Relaxed structures from a DFT study of interstitial C at the Σ5 (210)[001] symmetric tilt grain boundary in CsCl-type RuAl

They can include metastable forms and reference structures, such as a clean host or a free molecule. Learned potentials proposed many of the starting structures, and made any amorphous part.

A periodic cell (Al102CRu102), relaxed in r2SCAN with the first 36 atoms held:
205
Lattice="8.9491 0 0 0 13.3405 0 0 0 23.1187" pbc="T T T"
Al 1.492 8.792 0.239
Al 4.475 8.792 0.239
Al 7.458 8.792 0.239
Ru 0 10.866 0.193
Ru 2.983 10.866 0.193
Ru 5.966 10.866 0.193
Al 1.492 2.019 0.323
Al 4.475 2.019 0.323
Al 7.458 2.019 0.323
Ru 0 4.009 0.529
Ru 2.983 4.009 0.529
Ru 5.966 4.009 0.529
Al 1.492 5.805 1.626
Al 4.475 5.805 1.626
Al 7.458 5.805 1.626
Al 1.492 12.457 1.63
Al 4.475 12.457 1.63
Al 7.458 12.457 1.63
Ru 0 7.885 1.984
Ru 2.983 7.885 1.984
Ru 5.966 7.885 1.984
Al 1.492 3.628 21.249
Al 4.475 3.628 21.249
Al 7.458 3.628 21.249
Ru 0 8.159 21.508
Ru 2.983 8.159 21.508
Ru 5.966 8.159 21.508
Ru 0 1.497 21.608
Ru 2.983 1.497 21.608
Ru 5.966 1.497 21.608
Al 1.492 12.789 22.153
Al 4.475 12.789 22.153
Al 7.458 12.789 22.153
Ru 1.492 6.187 22.344
Ru 4.475 6.187 22.344
Ru 7.458 6.187 22.344
Ru 0 1.163 2.048
Ru 2.983 1.162 2.048
Ru 5.967 1.162 2.048
Al 1.491 3.215 2.712
Al 4.475 3.214 2.71
Al 7.459 3.215 2.712
Al 1.491 9.849 2.747
Al 7.459 9.85 2.747
Al 4.475 9.847 2.752
Ru 0.001 5.163 3.466
Ru 2.984 5.16 3.464
Ru 5.966 5.16 3.464
Ru 0.001 11.783 3.458
Ru 2.983 11.784 3.458
Ru 5.967 11.784 3.458
Al 1.49 0.483 4.086
Al 4.475 0.482 4.087
Al 7.46 0.483 4.086
Al 1.489 7.19 4.062
Al 4.475 7.191 4.065
Al 7.46 7.19 4.062
Ru 0 2.479 4.701
Ru 2.985 2.478 4.698
Ru 5.965 2.477 4.698
Ru 0 9.15 4.737
Ru 2.979 9.15 4.736
Ru 5.972 9.15 4.736
Al 1.489 4.445 5.449
Al 4.475 4.448 5.445
Al 7.46 4.446 5.448
Al 1.49 11.088 5.518
Al 4.475 11.088 5.512
Al 7.46 11.088 5.518
Ru 0 6.488 6.065
Ru 2.973 6.489 6.056
Ru 5.976 6.49 6.056
Ru 0.001 13.114 6.063
Ru 2.982 13.114 6.061
Ru 5.968 13.114 6.061
Al 1.49 1.799 6.687
Al 4.475 1.797 6.689
Al 7.46 1.799 6.687
Al 1.475 8.471 6.744
Al 4.475 8.468 6.713
Al 7.474 8.47 6.744
Ru 0 3.775 7.434
Ru 2.98 3.772 7.428
Ru 5.97 3.773 7.428
Ru 0 10.381 7.549
Ru 2.99 10.38 7.544
Ru 5.96 10.38 7.543
Al 4.475 5.796 7.941
Al 1.474 5.807 7.991
Al 7.476 5.807 7.991
Al 1.49 12.446 8.021
Al 7.46 12.446 8.021
Al 4.476 12.46 8.016
Ru 0.001 1.116 8.697
Ru 2.977 1.124 8.701
Ru 5.974 1.124 8.701
Ru 3.003 7.744 8.806
Ru 5.946 7.744 8.807
Ru 0.001 7.751 8.9
Al 1.476 3.033 9.435
Al 4.475 3.009 9.433
Al 7.474 3.033 9.436
Al 1.526 9.672 9.67
Al 4.475 9.671 9.704
Al 7.424 9.672 9.669
Ru 3.008 5.107 9.913
Ru 5.942 5.107 9.914
Ru 0.001 5.127 9.986
Ru 0.001 11.787 10.044
Ru 2.986 11.808 10.025
Ru 5.964 11.808 10.025
Al 1.483 0.497 10.575
Al 4.476 0.503 10.568
Al 7.467 0.497 10.575
Ru 4.473 7.056 10.8
Ru 1.678 7.032 10.879
Ru 7.271 7.032 10.88
Ru 0 2.391 11.681
Ru 2.987 2.383 11.682
Ru 5.961 2.383 11.682
Al 1.538 4.425 11.786
Al 7.412 4.424 11.786
Al 4.475 4.467 11.796
C 0 7.215 11.874
Al 1.505 11.322 11.877
Al 7.444 11.321 11.877
Al 4.475 11.363 11.881
Ru 0 9.286 12.014
Ru 3.01 9.384 12.105
Ru 5.939 9.384 12.106
Al 1.49 0.897 13.183
Al 4.475 0.893 13.188
Al 7.458 0.897 13.183
Al 1.604 7.614 13.238
Al 4.475 7.567 13.184
Al 7.345 7.615 13.238
Ru 0 5.598 13.393
Ru 2.989 5.471 13.524
Ru 5.96 5.471 13.523
Ru 0 12.182 13.598
Ru 2.978 12.195 13.614
Ru 5.97 12.195 13.614
Al 1.482 3.516 14.319
Al 4.475 3.502 14.332
Al 7.467 3.516 14.319
Al 1.503 10.155 14.287
Al 4.474 10.16 14.277
Al 7.446 10.154 14.288
Ru -0.001 1.56 15.015
Ru 2.981 1.562 15.023
Ru 5.968 1.562 15.024
Ru 0 8.207 15.016
Ru 3.006 8.208 15.067
Ru 5.942 8.208 15.067
Al 4.475 6.146 15.616
Al 1.488 6.164 15.599
Al 7.462 6.164 15.599
Al 1.491 12.867 15.655
Al 4.475 12.867 15.656
Al 7.458 12.867 15.655
Ru 0.001 4.206 16.265
Ru 2.976 4.196 16.284
Ru 5.974 4.196 16.284
Ru 0 10.876 16.264
Ru 2.985 10.873 16.277
Ru 5.964 10.873 16.278
Al 1.482 8.903 17.02
Al 4.475 8.91 17.048
Al 7.468 8.903 17.019
Al 1.489 2.248 17.076
Al 7.461 2.248 17.077
Al 4.475 2.25 17.08
Ru 0 0.226 17.639
Ru 2.983 0.224 17.639
Ru 5.966 0.224 17.639
Ru 0.001 6.849 17.602
Ru 2.982 6.85 17.611
Ru 5.968 6.85 17.611
Al 1.491 4.862 18.262
Al 4.475 4.86 18.262
Al 7.459 4.862 18.263
Al 1.489 11.538 18.261
Al 4.475 11.538 18.267
Al 7.46 11.538 18.261
Ru 0 9.556 19.006
Ru 2.978 9.557 19.01
Ru 5.972 9.557 19.01
Ru 0.001 2.953 19.105
Ru 2.983 2.953 19.112
Ru 5.968 2.953 19.112
Al 1.489 7.525 19.525
Al 4.475 7.526 19.527
Al 7.461 7.524 19.525
Al 1.491 0.87 19.597
Al 4.475 0.87 19.597
Al 7.458 0.87 19.597
Ru 0 12.18 20.285
Ru 2.983 12.181 20.285
Ru 5.967 12.181 20.285
Ru 0.001 5.557 20.363
Ru 2.983 5.557 20.363
Ru 5.967 5.557 20.364
Al 1.49 10.262 21.03
Al 4.475 10.261 21.026
Al 7.459 10.262 21.03

A slab (Al102CRu102, net moment 0.8 μB), relaxed in r2SCAN with the first 36 atoms held:
205
Lattice="8.9491 0 0 0 13.3405 0 0 0 34.93" pbc="T T F"
Al 1.495 3.651 14.6
Al 4.478 3.651 14.6
Al 7.461 3.651 14.6
Ru 0.003 8.196 14.879
Ru 2.986 8.196 14.879
Ru 5.969 8.196 14.879
Ru 0.003 1.522 14.97
Ru 2.986 1.522 14.97
Ru 5.969 1.522 14.97
Al 1.495 12.817 15.51
Al 4.478 12.817 15.51
Al 7.461 12.817 15.51
Ru 1.495 6.225 15.707
Ru 4.478 6.225 15.707
Ru 7.461 6.225 15.707
Ru 0.003 10.901 16.637
Ru 2.986 10.901 16.637
Ru 5.969 10.901 16.637
Al 1.495 8.833 16.731
Al 4.478 8.833 16.731
Al 7.461 8.833 16.731
Al 1.495 2.046 16.805
Al 4.478 2.046 16.805
Al 7.461 2.046 16.805
Ru 0.003 4.036 16.999
Ru 2.986 4.036 16.999
Ru 5.969 4.036 16.999
Al 1.495 5.83 18.106
Al 4.478 5.83 18.106
Al 7.461 5.83 18.106
Al 1.495 12.474 18.094
Al 4.478 12.474 18.094
Al 7.461 12.474 18.094
Ru 0.003 7.904 18.471
Ru 2.986 7.904 18.471
Ru 5.969 7.904 18.471
Al 1.495 0.699 6.54
Al 4.478 0.699 6.54
Al 7.461 0.699 6.54
Al 1.495 7.336 6.501
Al 4.478 7.336 6.501
Al 7.461 7.336 6.501
Ru 0.003 5.449 7.019
Ru 2.986 5.449 7.019
Ru 5.969 5.449 7.019
Ru 0.003 12.148 7.021
Ru 2.986 12.148 7.021
Ru 5.969 12.148 7.021
Al 1.495 3.527 7.737
Al 4.478 3.527 7.738
Al 7.461 3.527 7.737
Al 1.495 10.203 7.707
Al 4.478 10.203 7.707
Al 7.461 10.203 7.707
Ru 0.003 1.567 8.327
Ru 2.986 1.567 8.327
Ru 5.969 1.567 8.327
Ru 0.003 8.224 8.272
Ru 2.986 8.224 8.272
Ru 5.969 8.224 8.272
Al 1.495 6.177 9.002
Al 4.478 6.177 9.002
Al 7.461 6.177 9.002
Al 1.495 12.86 9.025
Al 4.478 12.86 9.025
Al 7.461 12.86 9.025
Ru 0.003 4.186 9.703
Ru 2.986 4.186 9.704
Ru 5.969 4.186 9.704
Ru 0.003 10.867 9.675
Ru 2.986 10.867 9.675
Ru 5.969 10.867 9.675
Al 1.495 8.877 10.322
Al 4.478 8.877 10.322
Al 7.461 8.877 10.322
Al 1.495 2.232 10.421
Al 4.478 2.232 10.421
Al 7.461 2.232 10.421
Ru 0.004 0.225 11
Ru 2.986 0.225 11
Ru 5.97 0.225 11
Ru 0.004 6.862 10.974
Ru 2.987 6.862 10.974
Ru 5.97 6.862 10.974
Al 1.495 4.877 11.65
Al 4.478 4.877 11.65
Al 7.461 4.877 11.65
Al 1.495 11.549 11.64
Al 4.478 11.549 11.641
Al 7.461 11.549 11.64
Ru 0.004 9.56 12.336
Ru 2.986 9.56 12.336
Ru 5.97 9.56 12.336
Ru 0.004 2.963 12.468
Ru 2.987 2.963 12.469
Ru 5.97 2.963 12.469
Al 1.495 7.555 12.891
Al 4.478 7.555 12.891
Al 7.461 7.555 12.891
Al 1.495 0.892 12.957
Al 4.478 0.892 12.957
Al 7.461 0.892 12.957
Ru 0.003 12.207 13.644
Ru 2.986 12.207 13.644
Ru 5.969 12.207 13.644
Ru 0.004 5.591 13.73
Ru 2.986 5.592 13.73
Ru 5.97 5.592 13.73
Al 1.495 10.282 14.362
Al 4.478 10.282 14.361
Al 7.461 10.282 14.362
Ru 0.003 1.189 18.533
Ru 2.986 1.188 18.533
Ru 5.97 1.187 18.533
Al 1.495 3.242 19.197
Al 4.478 3.241 19.198
Al 7.461 3.241 19.197
Al 1.492 9.862 19.256
Al 4.478 9.86 19.261
Al 7.464 9.862 19.256
Ru 0.004 5.194 19.943
Ru 2.987 5.193 19.946
Ru 5.97 5.193 19.946
Ru 0.004 11.813 19.916
Ru 2.986 11.813 19.919
Ru 5.97 11.813 19.919
Al 1.493 0.505 20.575
Al 4.478 0.504 20.575
Al 7.463 0.505 20.575
Al 1.49 7.21 20.564
Al 4.479 7.213 20.564
Al 7.466 7.21 20.564
Ru 0.004 2.508 21.188
Ru 2.986 2.507 21.189
Ru 5.97 2.507 21.189
Ru 0.004 9.167 21.239
Ru 2.979 9.167 21.232
Ru 5.977 9.167 21.232
Al 1.486 4.491 21.913
Al 4.478 4.489 21.915
Al 7.47 4.49 21.913
Al 1.491 11.143 21.945
Al 4.478 11.143 21.943
Al 7.466 11.143 21.946
Ru 0.004 6.518 22.586
Ru 2.979 6.519 22.575
Ru 5.978 6.519 22.575
Ru 0.004 13.144 22.562
Ru 2.984 13.148 22.561
Ru 5.972 13.148 22.561
Al 1.483 1.829 23.177
Al 4.478 1.828 23.174
Al 7.474 1.83 23.177
Al 4.479 8.501 23.208
Al 1.482 8.49 23.256
Al 7.475 8.49 23.257
Ru 0.004 3.832 23.902
Ru 2.972 3.822 23.878
Ru 5.984 3.822 23.878
Ru 2.983 10.453 23.935
Ru 5.974 10.453 23.935
Ru 0.004 10.449 23.957
Al 1.479 5.841 24.525
Al 4.479 5.827 24.477
Al 7.477 5.841 24.525
Al 1.489 12.463 24.564
Al 4.479 12.472 24.556
Al 7.469 12.463 24.563
Ru 0.004 1.117 25.175
Ru 2.971 1.122 25.156
Ru 5.986 1.122 25.156
Ru 3.024 7.806 25.349
Ru 5.934 7.806 25.35
Ru 0.004 7.781 25.482
Al 4.479 3.028 25.779
Al 1.461 3.08 25.847
Al 7.496 3.08 25.846
Al 1.491 9.876 25.94
Al 4.479 9.899 25.899
Al 7.467 9.875 25.94
Ru 3.026 5.068 26.436
Ru 5.932 5.068 26.437
Ru 0.004 5.192 26.585
Ru 2.984 11.917 26.641
Ru 5.976 11.917 26.64
Ru 0.005 11.925 26.678
Al 4.48 0.555 27.141
Al 1.505 0.581 27.187
Al 7.453 0.582 27.188
Ru 1.873 7.044 27.441
Ru 7.085 7.042 27.441
Ru 4.477 7.081 27.355
C 0.004 7.144 27.544
Ru 3.027 2.553 27.822
Ru 5.931 2.554 27.821
Ru 0.005 2.532 27.877
Ru 0.006 9.138 27.933
Ru 3.059 9.181 27.891
Ru 5.9 9.18 27.89
Al 1.542 4.42 28.396
Al 7.417 4.42 28.397
Al 4.479 4.521 28.398
Al 1.515 11.062 28.424
Al 7.444 11.061 28.424
Al 4.48 11.16 28.437

A slab (Al102CRu102), relaxed in r2SCAN with the first 36 atoms held:
205
Lattice="8.9491 0 0 0 13.3405 0 0 0 34.93" pbc="T T F"
Al 1.495 3.651 14.6
Al 4.478 3.651 14.6
Al 7.461 3.651 14.6
Ru 0.003 8.196 14.879
Ru 2.986 8.196 14.879
Ru 5.969 8.196 14.879
Ru 0.003 1.522 14.97
Ru 2.986 1.522 14.97
Ru 5.969 1.522 14.97
Al 1.495 12.817 15.51
Al 4.478 12.817 15.51
Al 7.461 12.817 15.51
Ru 1.495 6.225 15.707
Ru 4.478 6.225 15.707
Ru 7.461 6.225 15.707
Ru 0.003 10.901 16.637
Ru 2.986 10.901 16.637
Ru 5.969 10.901 16.637
Al 1.495 8.833 16.731
Al 4.478 8.833 16.731
Al 7.461 8.833 16.731
Al 1.495 2.046 16.805
Al 4.478 2.046 16.805
Al 7.461 2.046 16.805
Ru 0.003 4.036 16.999
Ru 2.986 4.036 16.999
Ru 5.969 4.036 16.999
Al 1.495 5.83 18.106
Al 4.478 5.83 18.106
Al 7.461 5.83 18.106
Al 1.495 12.474 18.094
Al 4.478 12.474 18.094
Al 7.461 12.474 18.094
Ru 0.003 7.904 18.471
Ru 2.986 7.904 18.471
Ru 5.969 7.904 18.471
Al 1.494 0.699 6.54
Al 4.478 0.699 6.54
Al 7.461 0.699 6.54
Al 1.495 7.336 6.501
Al 4.478 7.336 6.501
Al 7.461 7.336 6.501
Ru 0.003 5.449 7.019
Ru 2.986 5.449 7.019
Ru 5.969 5.449 7.019
Ru 0.003 12.149 7.021
Ru 2.986 12.149 7.021
Ru 5.969 12.149 7.021
Al 1.495 3.527 7.738
Al 4.478 3.527 7.738
Al 7.461 3.527 7.738
Al 1.495 10.203 7.706
Al 4.478 10.203 7.706
Al 7.461 10.203 7.706
Ru 0.003 1.567 8.327
Ru 2.986 1.567 8.327
Ru 5.969 1.567 8.327
Ru 0.003 8.224 8.272
Ru 2.986 8.224 8.272
Ru 5.969 8.225 8.272
Al 1.495 6.177 9.002
Al 4.478 6.177 9.002
Al 7.461 6.177 9.002
Al 1.495 12.86 9.025
Al 4.478 12.86 9.025
Al 7.461 12.86 9.025
Ru 0.003 4.186 9.704
Ru 2.986 4.186 9.704
Ru 5.969 4.186 9.704
Ru 0.003 10.868 9.674
Ru 2.986 10.868 9.674
Ru 5.969 10.868 9.674
Al 1.495 8.878 10.322
Al 4.478 8.878 10.322
Al 7.461 8.878 10.322
Al 1.495 2.233 10.421
Al 4.478 2.233 10.421
Al 7.461 2.233 10.421
Ru 0.004 0.225 11
Ru 2.986 0.225 11
Ru 5.97 0.225 11
Ru 0.004 6.862 10.974
Ru 2.987 6.862 10.974
Ru 5.97 6.862 10.974
Al 1.495 4.878 11.65
Al 4.478 4.878 11.65
Al 7.461 4.878 11.65
Al 1.495 11.549 11.64
Al 4.478 11.549 11.64
Al 7.461 11.549 11.64
Ru 0.004 9.561 12.336
Ru 2.986 9.561 12.336
Ru 5.97 9.561 12.336
Ru 0.004 2.963 12.469
Ru 2.987 2.963 12.469
Ru 5.97 2.963 12.469
Al 1.495 7.555 12.891
Al 4.478 7.555 12.891
Al 7.461 7.555 12.891
Al 1.495 0.892 12.957
Al 4.478 0.892 12.957
Al 7.461 0.892 12.957
Ru 0.003 12.207 13.645
Ru 2.986 12.207 13.645
Ru 5.969 12.207 13.645
Ru 0.004 5.592 13.73
Ru 2.986 5.592 13.73
Ru 5.97 5.592 13.73
Al 1.495 10.282 14.361
Al 4.478 10.282 14.361
Al 7.461 10.282 14.361
Ru 0.003 1.187 18.533
Ru 2.986 1.187 18.533
Ru 5.969 1.187 18.533
Al 1.495 3.24 19.197
Al 4.478 3.24 19.197
Al 7.461 3.24 19.197
Al 1.495 9.863 19.253
Al 4.477 9.863 19.255
Al 7.462 9.863 19.255
Ru 0.004 5.191 19.943
Ru 2.987 5.191 19.944
Ru 5.97 5.192 19.944
Ru 0.004 11.813 19.919
Ru 2.986 11.813 19.919
Ru 5.97 11.813 19.919
Al 1.495 0.504 20.575
Al 4.477 0.503 20.576
Al 7.462 0.503 20.576
Al 1.495 7.211 20.562
Al 4.477 7.211 20.564
Al 7.462 7.211 20.564
Ru 0.003 2.505 21.188
Ru 2.987 2.505 21.188
Ru 5.97 2.505 21.187
Ru 0.006 9.17 21.23
Ru 2.984 9.17 21.23
Ru 5.97 9.17 21.229
Al 1.495 4.489 21.912
Al 4.479 4.489 21.912
Al 7.46 4.49 21.912
Al 4.475 11.144 21.948
Al 7.465 11.144 21.948
Al 1.495 11.142 21.951
Ru 0.007 6.516 22.574
Ru 2.983 6.516 22.574
Ru 5.97 6.521 22.576
Ru 0.005 13.147 22.564
Ru 2.984 13.147 22.564
Ru 5.969 13.147 22.563
Al 1.495 1.828 23.182
Al 4.476 1.828 23.181
Al 7.463 1.828 23.181
Al 1.495 8.492 23.242
Al 4.469 8.498 23.225
Al 7.47 8.498 23.225
Ru 0.005 3.825 23.882
Ru 2.985 3.825 23.882
Ru 5.97 3.822 23.883
Ru 5.97 10.455 23.938
Ru 0.006 10.449 23.952
Ru 2.985 10.449 23.953
Al 1.495 5.843 24.523
Al 4.474 5.834 24.502
Al 7.465 5.834 24.502
Al 1.495 12.461 24.572
Al 4.473 12.467 24.562
Al 7.467 12.468 24.561
Ru 0.007 1.121 25.171
Ru 2.984 1.121 25.17
Ru 5.97 1.119 25.164
Ru 5.97 7.802 25.346
Ru 2.993 7.795 25.381
Ru 8.947 7.794 25.381
Al 1.496 3.086 25.827
Al 4.481 3.062 25.825
Al 7.459 3.062 25.825
Al 4.493 9.874 25.922
Al 7.448 9.874 25.921
Al 1.495 9.855 25.951
Ru 3.021 5.124 26.478
Ru 5.97 5.119 26.475
Ru 8.92 5.124 26.479
Ru 5.971 11.933 26.649
Ru 2.993 11.897 26.666
Ru 8.948 11.897 26.666
Al 1.496 0.576 27.178
Al 4.467 0.575 27.179
Al 7.474 0.575 27.179
Ru 4.549 7.117 27.318
Ru 7.391 7.116 27.318
Ru 1.495 7.023 27.388
Ru 5.97 2.537 27.843
Ru 0.01 2.56 27.842
Ru 2.982 2.56 27.842
Ru 5.971 9.179 27.91
Ru 0.016 9.171 28.009
Ru 2.976 9.171 28.009
Al 1.496 4.507 28.364
Al 4.5 4.469 28.377
Al 7.44 4.468 28.377
Al 4.507 11.12 28.448
Al 7.434 11.12 28.449
Al 1.496 11.156 28.433
C 1.496 8.229 28.847

A slab (Al102CRu102, net moment 1.7 μB), relaxed in r2SCAN with the first 36 atoms held:
205
Lattice="8.9491 0 0 0 13.3405 0 0 0 34.93" pbc="T T F"
Al 1.495 3.651 14.6
Al 4.478 3.651 14.6
Al 7.461 3.651 14.6
Ru 0.003 8.196 14.879
Ru 2.986 8.196 14.879
Ru 5.969 8.196 14.879
Ru 0.003 1.522 14.97
Ru 2.986 1.522 14.97
Ru 5.969 1.522 14.97
Al 1.495 12.817 15.51
Al 4.478 12.817 15.51
Al 7.461 12.817 15.51
Ru 1.495 6.225 15.707
Ru 4.478 6.225 15.707
Ru 7.461 6.225 15.707
Ru 0.003 10.901 16.637
Ru 2.986 10.901 16.637
Ru 5.969 10.901 16.637
Al 1.495 8.833 16.731
Al 4.478 8.833 16.731
Al 7.461 8.833 16.731
Al 1.495 2.046 16.805
Al 4.478 2.046 16.805
Al 7.461 2.046 16.805
Ru 0.003 4.036 16.999
Ru 2.986 4.036 16.999
Ru 5.969 4.036 16.999
Al 1.495 5.83 18.106
Al 4.478 5.83 18.106
Al 7.461 5.83 18.106
Al 1.495 12.474 18.094
Al 4.478 12.474 18.094
Al 7.461 12.474 18.094
Ru 0.003 7.904 18.471
Ru 2.986 7.904 18.471
Ru 5.969 7.904 18.471
C 1.494 11.77 5.902
Al 4.521 0.727 6.543
Al 7.417 0.727 6.542
Al 1.495 0.771 6.545
Al 1.495 7.33 6.499
Al 4.476 7.337 6.499
Al 7.462 7.337 6.499
Ru 0.021 12.146 6.946
Ru 2.967 12.146 6.946
Ru 2.991 5.446 7.018
Ru 5.969 5.448 7.014
Ru 8.947 5.446 7.018
Ru 5.969 12.148 7.006
Al 1.495 3.535 7.735
Al 4.48 3.528 7.742
Al 7.458 3.528 7.742
Al 1.494 10.139 7.687
Al 4.477 10.187 7.694
Al 7.462 10.187 7.694
Ru 0 1.555 8.304
Ru 2.988 1.555 8.304
Ru 5.969 1.576 8.348
Ru 0.002 8.2 8.279
Ru 2.988 8.201 8.279
Ru 5.969 8.219 8.274
Al 1.495 6.165 9.004
Al 4.483 6.168 9.003
Al 7.455 6.168 9.004
Al 1.494 12.876 9.034
Al 4.514 12.873 9.06
Al 7.424 12.873 9.06
Ru 0.013 10.879 9.635
Ru 2.976 10.879 9.635
Ru 0.003 4.18 9.705
Ru 2.986 4.18 9.706
Ru 5.969 4.182 9.711
Ru 5.969 10.863 9.669
Al 1.495 8.876 10.32
Al 4.471 8.887 10.318
Al 7.467 8.887 10.318
Al 1.494 2.229 10.422
Al 4.473 2.232 10.428
Al 7.466 2.232 10.428
Ru 0.003 0.225 11
Ru 2.987 0.225 11.001
Ru 5.97 0.227 11.024
Ru 0.002 6.86 10.976
Ru 2.988 6.86 10.976
Ru 5.97 6.867 10.973
Al 1.495 4.879 11.649
Al 1.495 11.545 11.63
Al 4.47 11.541 11.633
Al 7.469 11.541 11.633
Al 4.479 4.879 11.651
Al 7.461 4.879 11.651
Ru 0.004 9.559 12.335
Ru 2.986 9.559 12.335
Ru 5.97 9.56 12.336
Ru 0.005 2.966 12.471
Ru 2.986 2.966 12.471
Ru 5.97 2.963 12.472
Al 1.495 7.555 12.89
Al 4.478 7.555 12.891
Al 7.461 7.556 12.891
Al 1.495 0.891 12.955
Al 4.471 0.894 12.964
Al 7.468 0.893 12.963
Ru 0.005 12.206 13.644
Ru 2.985 12.205 13.644
Ru 5.969 12.206 13.643
Ru 0.003 5.591 13.731
Ru 2.987 5.591 13.731
Ru 5.97 5.593 13.729
Al 1.494 10.281 14.361
Al 4.477 10.282 14.36
Al 7.462 10.282 14.36
Ru 0.003 1.187 18.533
Ru 2.986 1.187 18.533
Ru 5.969 1.187 18.533
Al 1.495 3.24 19.197
Al 4.478 3.24 19.198
Al 7.461 3.24 19.198
Al 1.495 9.863 19.255
Al 4.478 9.863 19.253
Al 7.46 9.863 19.254
Ru 0.004 5.191 19.944
Ru 2.987 5.19 19.944
Ru 5.97 5.19 19.943
Ru 0.004 11.814 19.919
Ru 2.987 11.814 19.919
Ru 5.97 11.814 19.918
Al 1.495 0.504 20.577
Al 4.478 0.504 20.577
Al 7.461 0.504 20.577
Al 1.495 7.21 20.563
Al 4.478 7.21 20.562
Al 7.461 7.21 20.562
Ru 0.003 2.505 21.188
Ru 2.986 2.505 21.188
Ru 5.969 2.506 21.188
Ru 0.002 9.169 21.229
Ru 2.989 9.169 21.229
Ru 5.97 9.168 21.23
Al 1.495 4.488 21.914
Al 4.479 4.487 21.914
Al 7.46 4.487 21.914
Al 1.495 11.144 21.946
Al 4.479 11.144 21.946
Al 7.461 11.144 21.946
Ru 0.002 6.516 22.576
Ru 2.988 6.516 22.575
Ru 5.97 6.516 22.574
Ru 0.004 13.147 22.566
Ru 2.986 13.147 22.566
Ru 5.969 13.147 22.566
Al 1.495 1.827 23.182
Al 4.48 1.827 23.181
Al 7.459 1.827 23.181
Al 1.496 8.498 23.22
Al 4.483 8.495 23.232
Al 7.457 8.495 23.232
Ru 0.001 3.82 23.885
Ru 2.988 3.82 23.885
Ru 5.969 3.822 23.887
Ru 0.003 10.452 23.942
Ru 2.987 10.452 23.942
Ru 5.97 10.454 23.944
Al 1.496 5.826 24.502
Al 4.482 5.831 24.51
Al 7.457 5.831 24.51
Al 1.495 12.466 24.57
Al 4.479 12.463 24.568
Al 7.461 12.463 24.568
Ru 0.001 1.121 25.169
Ru 2.99 1.12 25.17
Ru 5.97 1.118 25.172
Ru 0.014 7.796 25.362
Ru 2.977 7.796 25.363
Ru 5.971 7.791 25.382
Al 1.496 3.061 25.828
Al 4.488 3.072 25.835
Al 7.452 3.071 25.834
Al 1.496 9.877 25.921
Al 4.478 9.862 25.924
Al 7.463 9.861 25.924
Ru 0.008 5.103 26.471
Ru 2.983 5.103 26.472
Ru 5.97 5.136 26.498
Ru 0.001 11.91 26.661
Ru 2.992 11.91 26.662
Ru 5.971 11.903 26.663
Al 1.496 0.567 27.178
Al 4.482 0.569 27.184
Al 7.459 0.569 27.184
Ru 1.495 7.078 27.326
Ru 4.42 7.084 27.334
Ru 7.52 7.083 27.335
Ru 0.005 2.545 27.848
Ru 2.987 2.545 27.848
Ru 5.971 2.547 27.858
Ru 0.021 9.133 27.889
Ru 2.971 9.133 27.889
Ru 5.971 9.09 27.878
Al 1.496 4.474 28.375
Al 4.473 4.477 28.381
Al 7.468 4.476 28.381
Al 4.485 11.037 28.426
Al 7.456 11.037 28.426
Al 1.496 11.071 28.432
